Relaxed structures: amorphous C93H7 at 3.345 g/cm³

A learned potential made each cell by melting and quenching, and DFT then relaxed it at 0 K.

A cell of the glass, at a fixed density (C99H8), relaxed in r2SCAN+rVV10:
107
Lattice="8.4075 0 0 0 8.4075 0 0 0 8.4075" pbc="T T T"
C 1.899 0.816 0.056
C 7.548 7.819 0.325
C 4.443 3.139 0.447
C 3.916 7.695 0.401
C 1.541 7.826 0.496
C 0.858 4.141 0.56
C 3.745 1.812 0.835
C 6.246 8.352 0.814
C 5.847 5.482 0.908
C 5.861 2.932 1.024
H 0.222 3.396 1.017
C 6.645 4.247 1.035
H 0.098 1.565 1.051
C 2.287 1.729 1.194
C 2.691 7.322 1.235
H 1.76 2.65 1.257
C 2.751 5.805 1.316
C 0.223 7.853 1.323
C 5.029 7.654 1.404
C 8.332 0.859 1.847
C 1.485 4.895 1.758
C 5.268 6.27 1.933
C 6.776 0.819 2.039
C 4.416 1.43 2.085
C 5.767 2.003 2.177
C 0.184 5.487 2.218
C 3.906 5.611 2.331
C 8.288 6.803 2.332
C 7.5 4.411 2.415
C 4.409 0.024 2.509
C 2.915 8.094 2.538
C 2.297 1.057 2.581
C 4.138 4.224 2.628
C 3.175 3.347 2.847
C 0.866 1.173 2.97
C 7.947 3.151 3.039
C 1.861 3.823 3.111
C 3.506 1.957 3.152
C 6.073 6.244 3.222
C 6.66 0.083 3.344
C 0.852 2.737 3.332
H 1.678 6.603 3.304
C 6.458 4.861 3.447
C 7.292 7.137 3.381
C 5.67 2.612 3.525
C 5.262 4.033 3.512
C 2.54 7.172 3.637
C 3.66 6.21 3.728
C 5.218 8.237 3.77
C 7.044 2.479 3.942
H 0.214 5.354 3.864
C 5.063 6.801 4.153
C 7.289 1.036 4.326
C 4.537 1.986 4.316
C 0.332 0.792 4.393
C 0.947 2.075 4.796
C 2.158 4.274 4.764
C 3.305 5.264 4.848
C 5.047 0.716 4.936
C 6.952 4.7 4.883
C 8.251 5.436 4.892
C 7.916 6.917 4.93
C 4.626 4.373 4.958
C 2.171 7.591 5.017
C 7.228 3.255 5.195
C 0.67 7.912 5.208
C 2.242 1.739 5.332
C 4.221 2.983 5.368
C 2.782 0.496 5.498
C 0.853 4.526 5.539
C 6.489 1.056 5.591
C 0.244 3.067 5.643
C 5.433 6.552 5.591
C 2.795 3.065 5.665
C 5.734 5.076 5.726
C 2.902 6.39 5.866
C 4.151 0.195 6.022
C 6.759 7.147 6.059
C 6.438 2.456 6.188
C 4.209 7.053 6.36
C 4.955 2.539 6.557
C 6.763 0.141 6.71
C 0.819 8.144 6.696
H 7.107 6.494 6.849
C 1.058 4.867 6.956
C 0.333 2.532 7.076
C 2.106 5.962 7.138
C 4.536 1.049 7.178
C 2.649 3.213 7.233
C 5.865 4.713 7.224
C 0.77 1.072 7.428
H 2.872 2.209 7.468
C 7.293 2.774 7.48
C 4.849 3.63 7.477
C 1.5 7.241 7.53
C 7.961 0.126 7.583
C 1.331 3.559 7.645
C 4.266 6.606 7.823
C 5.888 0.747 7.902
C 7.151 4.227 7.926
C 3.582 4.099 7.966
C 8.388 5.058 8.006
C 5.473 5.808 8.1
C 3.564 0.702 8.241
C 3.171 5.533 8.188
H 8.12 6.09 8.32
C 6.516 2.041 8.388

A cell of the glass, at a fixed density (C96H6), relaxed in r2SCAN+rVV10:
102
Lattice="8.3175 0 0 0 8.3175 0 0 0 8.3175" pbc="T T T"
C 0.21 1.063 0.013
C 0.054 5.033 0.091
C 2.616 5.309 0.221
C 4.823 6.39 0.172
C 4.545 7.944 0.225
C 7.888 2.677 0.282
C 6.455 2.586 0.353
C 6.1 7.992 0.389
C 6.025 4.039 0.539
C 6.888 5.11 0.531
C 1.383 4.742 0.922
C 6.201 6.41 0.871
C 3.828 2.874 1.027
C 1.519 3.305 0.995
C 3.943 5.463 0.995
C 2.372 0.531 1.052
C 0.38 7.261 1.15
C 1.901 7.413 1.148
C 4.685 4.103 1.208
C 8.125 0.399 1.318
C 3.863 0.39 1.374
C 6.595 0.424 1.545
C 0.216 3.018 1.501
C 6.121 1.828 1.565
C 4.605 1.747 1.684
C 2.518 2.829 1.861
H 1.239 5.134 1.924
C 1.977 1.354 2.207
H 7.015 4.518 2.321
C 8.127 6.649 2.33
C 3.806 5.986 2.426
C 0.508 1.113 2.543
C 6.698 6.608 2.502
C 2.607 6.934 2.494
C 4.955 3.872 2.678
C 6.105 7.971 2.78
C 3.546 8.111 2.763
C 6.753 2.51 2.868
C 8.229 2.472 2.868
C 6.385 3.949 2.97
C 4.641 2.316 3.097
C 2.736 3.49 3.133
C 4.685 7.244 3.092
C 3.856 4.661 3.287
C 2.762 0.917 3.401
C 0.356 7.165 3.554
C 1.732 6.6 3.736
C 0.462 0.335 3.837
C 3.363 2.243 3.773
C 5.845 1.902 3.881
C 6.472 6.062 4.009
C 6.269 0.481 4.13
C 1.752 3.912 4.102
C 1.28 5.249 4.065
C 6.485 4.551 4.272
C 0.483 3.096 4.376
C 5.186 6.783 4.429
C 1.837 0.45 4.508
C 7.834 6.571 4.674
C 7.632 0.525 4.811
C 4.002 4.725 4.841
C 0.204 5.337 4.822
C 7.771 4.14 5.007
C 2.148 7.384 4.964
C 3.135 2.397 5.219
C 5.567 2.557 5.205
C 5.359 4.101 5.168
C 5.492 8.03 5.175
C 2.783 3.867 5.269
C 4.318 6.14 5.463
C 2.01 1.412 5.637
C 0.778 2.265 5.704
C 3.379 7.283 5.677
C 7.63 7.612 5.716
C 4.286 0.235 5.816
C 4.342 1.869 5.771
C 7.825 1.526 5.94
C 6.652 2.437 6.238
H 1.627 5.253 6.298
C 6.26 7.524 6.333
C 7.206 3.849 6.42
C 2.11 4.298 6.455
C 5.885 4.634 6.486
C 5.404 6.133 6.714
C 2.279 7.381 6.665
C 1.15 3.232 6.866
C 2.377 0.535 6.961
C 7.885 0.565 7.098
H 3.957 4.903 7.08
C 4.411 1.931 7.245
H 5.324 4.122 7.241
C 3.969 0.485 7.298
H 8.242 6.866 7.273
C 6.484 0.274 7.423
C 5.927 1.86 7.452
C 8.242 3.774 7.504
C 3.13 4.387 7.484
C 3.419 2.915 7.927
C 1.947 2.579 7.99
C 1.973 6.617 8.025
C 0.437 6.448 8.107
C 1.721 1.133 8.163

A cell of the glass, at a fixed density (C98H8), relaxed in r2SCAN+rVV10:
106
Lattice="8.3793 0 0 0 8.3793 0 0 0 8.3793" pbc="T T T"
C 6.209 7.095 0.046
C 7.859 2.949 0.09
C 6.876 4.184 0.073
C 0.496 7.479 0.116
C 3.373 2.043 0.168
C 4.733 7.239 0.233
C 1.017 1.34 0.326
C 5.715 2.165 0.299
C 2.438 0.95 0.507
C 0.88 2.808 0.606
C 3.183 3.564 0.578
C 4.31 5.802 0.716
H 2.395 6.775 0.687
C 4.561 1.553 0.937
C 8.256 6.447 0.872
C 7.07 2.125 1.043
C 0.722 5.419 0.971
C 0.316 0.343 1.218
C 7.202 0.668 1.188
C 4.703 0.013 1.336
C 6.576 4.876 1.4
C 6.839 6.426 1.365
H 5.529 4.778 1.545
C 2.501 0.6 1.905
C 3.816 5.473 2.019
C 0.971 2.826 2.083
H 5.449 3 2.056
C 3.15 4.025 2.079
C 6.041 0.193 2.167
C 4.734 2.238 2.288
C 1.188 0.308 2.416
C 7.804 2.806 2.38
C 1.022 5.161 2.412
C 3.616 8.165 2.426
C 7.125 4.148 2.589
C 3.131 6.694 2.63
C 6.379 7.245 2.615
C 1.792 1.672 2.696
C 1.747 3.968 2.672
C 1.713 6.436 2.827
C 3.813 3.039 3.08
C 5.366 1.216 3.17
C 8.152 5.032 3.187
H 7.743 6.017 3.237
C 0.928 7.502 3.197
C 4.276 5.94 3.367
C 7.564 1.989 3.542
C 4.192 0.394 3.766
C 2.684 2.301 3.789
C 6.092 3.677 3.832
C 5.569 6.718 3.756
C 6.255 2.144 3.932
C 1.934 3.59 4.161
C 4.627 3.746 4.236
C 8.354 7.726 4.182
H 2.699 7.165 4.252
C 0.214 1.802 4.479
C 3.984 5.1 4.53
C 8.29 4.525 4.56
C 4.889 7.803 4.643
C 3.2 1.182 4.679
C 0.621 0.575 4.801
C 6.848 4.507 4.819
C 6.477 6.012 4.78
C 0.658 3.241 4.856
C 2.634 4.689 4.984
H 5.672 0.02 5.092
C 7.845 6.738 5.18
C 2.531 7.266 5.279
C 1.995 0.31 5.359
H 6.66 1.691 5.504
C 0.427 5.591 5.551
C 4.429 3.114 5.709
C 1.874 5.941 5.691
C 3.951 7.239 5.789
C 3.941 1.708 5.942
C 4.359 5.837 5.924
C 5.763 5.797 6.102
H 6.676 8.128 6.054
C 3.158 3.978 6.182
C 6.388 4.462 6.189
C 0.667 3.335 6.365
C 7.418 7.426 6.406
C 6.7 2.098 6.524
C 5.691 3.281 6.576
C 1.94 0.786 6.761
C 4.778 0.777 6.841
C 2.111 3.187 6.874
C 0.271 4.78 6.867
C 2.853 1.94 6.967
C 8.095 2.364 7.045
C 3.595 5.109 7.012
C 2.241 5.859 7.24
C 6.641 6.389 7.176
C 0.541 1.083 7.313
C 7.277 4.978 7.281
C 4.072 7.957 7.272
C 5.999 1.176 7.481
C 8.103 8.212 7.454
C 2.651 8.302 7.759
C 1.294 4.985 8.019
C 5.52 3.552 8.052
C 1.968 7.101 8.125
C 6.823 0.112 8.223
C 1.881 3.668 8.271
C 4.251 4.547 8.262

A cell of the glass, at a fixed density (C99H8), relaxed in r2SCAN+rVV10:
107
Lattice="8.4075 0 0 0 8.4075 0 0 0 8.4075" pbc="T T T"
C 0.693 3.872 0.008
C 3.783 1.889 0.315
H 0.259 2.909 0.29
H 7.068 3.864 0.374
C 5.758 0.803 0.548
C 3.962 5.258 0.486
C 7.082 0.735 0.638
C 1.349 1.43 0.669
C 6.582 4.762 0.694
C 2.437 2.371 0.802
C 5.113 4.251 0.874
H 4.71 7.142 0.881
H 2.165 8.134 0.851
C 1.58 5.765 1.268
C 7.929 7.342 1.284
C 4.621 1.272 1.367
H 6.956 2.778 1.352
C 0.553 4.649 1.402
C 3.022 5.317 1.587
C 7.895 0.374 1.696
C 3.997 0.038 1.85
C 2.603 8.007 1.813
C 0.689 1.17 1.89
C 7.52 5.105 1.92
C 2.366 2.951 2.217
C 2.524 6.548 2.215
C 4.788 3.706 2.289
C 7.199 2.79 2.389
C 1.025 3.645 2.437
C 4.918 2.154 2.544
C 3.321 4.039 2.522
C 7.724 6.535 2.477
C 0.182 2.425 2.621
C 1.742 0.479 2.784
C 6.536 7.385 2.789
C 7.029 0.427 2.879
C 7.058 4.193 2.995
C 5.327 6.89 3.025
C 6.31 1.828 3.06
C 4.459 8.012 3.093
C 2.482 1.797 3.268
C 5.645 4.362 3.402
C 2.659 6.282 3.622
C 3.938 1.804 3.677
C 0.309 6.77 3.683
C 0.924 4.4 3.776
C 5.149 5.706 3.859
C 0.85 8.165 3.871
C 7.987 0.569 3.991
C 1.383 5.818 4
C 4.253 0.427 4.103
C 0.231 1.991 4.058
C 3.228 4.081 4.077
C 7.881 4.292 4.278
C 3.703 5.489 4.336
C 1.685 2.156 4.487
C 6.423 2.364 4.523
C 4.131 2.99 4.637
C 5.527 3.513 4.673
C 1.839 3.717 4.689
C 7.825 2.875 4.882
C 5.92 6.122 5.127
C 7.12 0.195 5.162
C 8.291 6.519 5.186
C 7.329 5.467 5.28
C 1.237 8.277 5.367
C 4.31 8.295 5.414
C 6.297 1.345 5.475
C 1.256 5.942 5.507
C 5.836 7.65 5.511
C 1.949 1.194 5.652
C 3.768 5.655 5.868
C 8.173 7.841 5.898
C 3.868 2.67 6.036
C 1.529 4.53 6.037
C 1.948 7.174 6.037
C 3.437 7.161 6.099
C 3.456 1.177 6.212
C 5.788 4.109 6.199
C 5.182 5.497 6.258
C 8.331 2.647 6.379
C 2.973 4.517 6.551
C 1.189 1.815 6.725
C 7.277 4.787 6.656
C 5.93 1.727 6.786
C 5.079 2.966 6.878
C 0.225 4.046 6.911
C 6.062 7.705 6.999
H 1.889 2.592 7.139
C 7.318 1.996 7.255
C 7.586 7.813 7.257
C 5.592 6.36 7.485
C 5.363 0.571 7.581
C 3.84 0.7 7.597
H 1.241 5.572 7.65
C 1.879 7.446 7.564
C 3.41 7.56 7.622
C 7.851 0.728 7.836
C 0.939 0.893 7.873
C 3.295 4.209 7.935
C 6.881 5.666 7.94
H 7.136 2.65 8.096
C 4.473 3.221 8.214
C 1.159 6.403 8.316
C 7.981 6.773 8.318
C 2.116 3.527 8.391
C 4.4 6.577 8.38

A cell of the glass, at a fixed density (C100H8), relaxed in r2SCAN+rVV10:
108
Lattice="8.4355 0 0 0 8.4355 0 0 0 8.4355" pbc="T T T"
C 2.145 5.151 0.041
C 4.488 7.361 0.027
C 1.66 0.51 0.072
C 6.814 2.812 0.116
C 5.728 5.188 0.174
C 5.668 1.858 0.41
C 1.781 2.273 0.36
C 3.953 3.647 0.506
C 4.452 5.911 0.52
C 7.62 0.746 0.56
C 5.696 7.917 0.567
C 6.267 3.91 0.833
C 8.213 5.301 0.789
H 7.737 7.284 0.836
C 7.799 2.193 0.932
C 1.984 7.666 0.893
C 3.424 8.011 1.034
C 2.772 3.14 1.137
C 6.827 5.151 1.081
C 0.642 2.74 1.207
C 2.017 4.517 1.388
C 0.546 4.25 1.486
C 8.264 6.671 1.546
C 5.56 7.807 1.903
C 7.269 1.353 1.992
C 5.754 1.836 1.98
C 4.02 6.046 2.012
C 1.054 7.312 2.059
C 5.906 3.304 2.164
C 4.557 3.866 2.243
C 4.164 7.487 2.193
C 3.481 0.319 2.372
C 3.434 2.758 2.44
C 2.707 5.39 2.427
C 6.476 5.376 2.494
C 4.315 1.533 2.726
C 0.818 2.622 2.738
C 4.988 5.341 2.816
C 7.328 6.558 2.762
C 0.068 4.051 2.863
C 6.396 7.68 2.945
C 0.799 0.059 3.04
C 8.37 1.422 3.044
C 6.929 4.056 3.093
C 1.751 6.251 3.117
H 2.988 4.748 3.25
C 2.285 0.195 3.371
C 2.257 2.638 3.362
C 0.645 5.209 3.746
C 8.131 6.383 3.975
H 2.278 3.45 4.082
C 2.516 1.394 4.162
C 2.409 7.274 4.165
H 5.718 2.018 4.255
C 4.878 5.79 4.327
C 0.181 7.776 4.251
C 6.066 7.966 4.341
C 7.793 1.663 4.449
C 3.986 1.344 4.48
H 4.39 3.715 4.469
C 6.551 3.9 4.553
C 7.455 0.194 4.811
C 6.532 2.416 4.824
C 3.773 6.923 4.827
C 5.108 4.405 4.904
C 4.667 8.417 4.89
C 6.005 6.556 5.022
C 0.549 4.309 5.068
C 7.376 6.099 5.18
C 1.295 7.577 5.185
C 1.71 1.66 5.331
C 0.444 2.47 5.258
C 7.558 4.648 5.445
H 2.512 4.721 5.605
C 3.856 2.21 5.865
C 1.52 4.952 6.003
C 1.394 0.399 6.061
C 2.559 2.426 6.239
C 1.3 6.471 6.18
C 7.398 0.055 6.251
C 6.247 2.222 6.329
C 4.894 0.173 6.354
C 4.931 4.305 6.369
C 3.655 6.527 6.363
C 7.434 7.006 6.545
C 5.978 6.526 6.605
C 0.172 2.321 6.743
C 4.905 2.814 6.695
C 0.132 0.751 6.816
C 6.188 0.752 6.795
C 3.838 5.114 6.802
C 7.322 4.43 6.896
H 3.335 0.503 7.007
C 2.412 7.032 7.027
C 4.76 7.313 7.011
C 7.284 2.95 7.148
C 6.005 5.109 7.149
C 2.329 0.097 7.164
C 0.257 6.491 7.269
C 1.542 2.863 7.373
C 1.331 4.417 7.425
C 8.423 5.097 7.721
H 3.727 1.743 8.117
C 0.283 0.419 8.209
C 4.52 2.476 8.162
C 3.58 4.938 8.209
C 6.288 0.621 8.323
C 1.796 6.594 8.292

A cell of the glass, at a fixed density (C96H6), relaxed in r2SCAN+rVV10:
102
Lattice="8.3175 0 0 0 8.3175 0 0 0 8.3175" pbc="T T T"
H 7.655 1.073 0.243
C 4.091 2.07 0.244
C 6.47 6.237 0.203
H 6.574 0.462 0.426
C 2.381 5.431 0.433
C 3.965 7.562 0.477
C 7.826 1.995 0.691
C 3.73 6.03 0.673
C 3.6 3.374 0.84
C 0.849 7.531 0.8
C 0.963 1.804 0.887
C 0.47 4.203 1.24
C 1.164 0.508 1.516
C 6.24 3.548 1.453
C 4.354 1.39 1.616
C 6.744 5.913 1.638
C 1.482 5.258 1.667
C 3.819 8.267 1.721
C 1.201 2.852 1.846
C 4.781 3.887 1.847
C 7.384 4.535 1.846
C 6.85 2.189 1.886
C 5.76 1.224 1.965
C 4.283 5.334 1.963
C 2.61 3.226 2.058
C 0.93 6.619 2.053
C 2.437 0.163 2.345
H 0.431 0.572 2.285
C 7.77 6.74 2.341
C 5.987 0.023 2.448
C 5.431 6.04 2.425
C 4.858 7.486 2.562
C 3.516 2.268 2.782
C 2.143 4.521 2.848
C 7.273 7.901 2.796
C 1.783 7.406 3.155
C 7.55 2.044 3.331
C 0.697 2.547 3.286
C 7.859 4.666 3.258
C 3.28 5.296 3.385
C 2.842 1.158 3.457
C 4.513 3.162 3.466
C 0.808 4.028 3.747
C 5.605 5.469 3.819
C 7.697 0.453 3.883
C 4.284 7.449 3.905
C 2.923 6.68 3.986
C 0.903 0.091 4.225
C 1.583 1.489 4.192
C 6.764 4.541 4.155
C 4.321 4.55 4.216
H 8.207 6.324 4.219
C 3.8 0.425 4.287
C 6.768 2.886 4.357
C 5.469 6.816 4.578
C 5.42 2.365 4.738
C 6.551 8.209 4.86
C 0.615 3.957 5.263
C 8.317 6.527 5.268
C 5.629 0.958 5.468
C 7.614 3.155 5.542
H 2.627 3.755 5.511
C 2.59 6.932 5.529
C 1.105 7.566 5.48
C 1.854 1.91 5.635
C 4.114 0.605 5.667
C 7.041 4.536 5.651
H 1.861 5.152 5.708
C 4.475 4.322 5.816
C 1.743 3.343 5.935
C 5.784 6.448 5.949
C 7.101 7.23 5.856
C 8.314 5.232 5.958
C 4.585 2.864 6.056
C 3.359 1.757 6.217
C 5.848 4.992 6.267
C 2.45 5.725 6.353
C 3.642 7.693 6.403
C 0.82 1.402 6.717
C 7.675 2.19 6.673
C 0.712 8.234 6.804
C 6.247 1.397 6.857
C 3.551 4.869 6.88
C 4.792 6.861 6.928
C 7.618 7.74 7.133
C 0.3 5.462 7.441
C 5.284 2.483 7.488
C 1.668 3.419 7.5
C 1.688 6.074 7.573
C 6.434 0.194 7.73
C 3.03 1.399 7.696
C 4.435 5.618 7.72
C 3.022 8.148 7.735
C 5.82 5 7.773
C 1.629 7.539 7.849
C 1.625 1.973 7.88
C 7.604 3.045 7.921
C 0.384 4.072 8.067
C 2.851 4.151 8.067
C 7.815 6.623 8.054
C 5.42 7.469 8.089
C 6.194 3.563 8.212
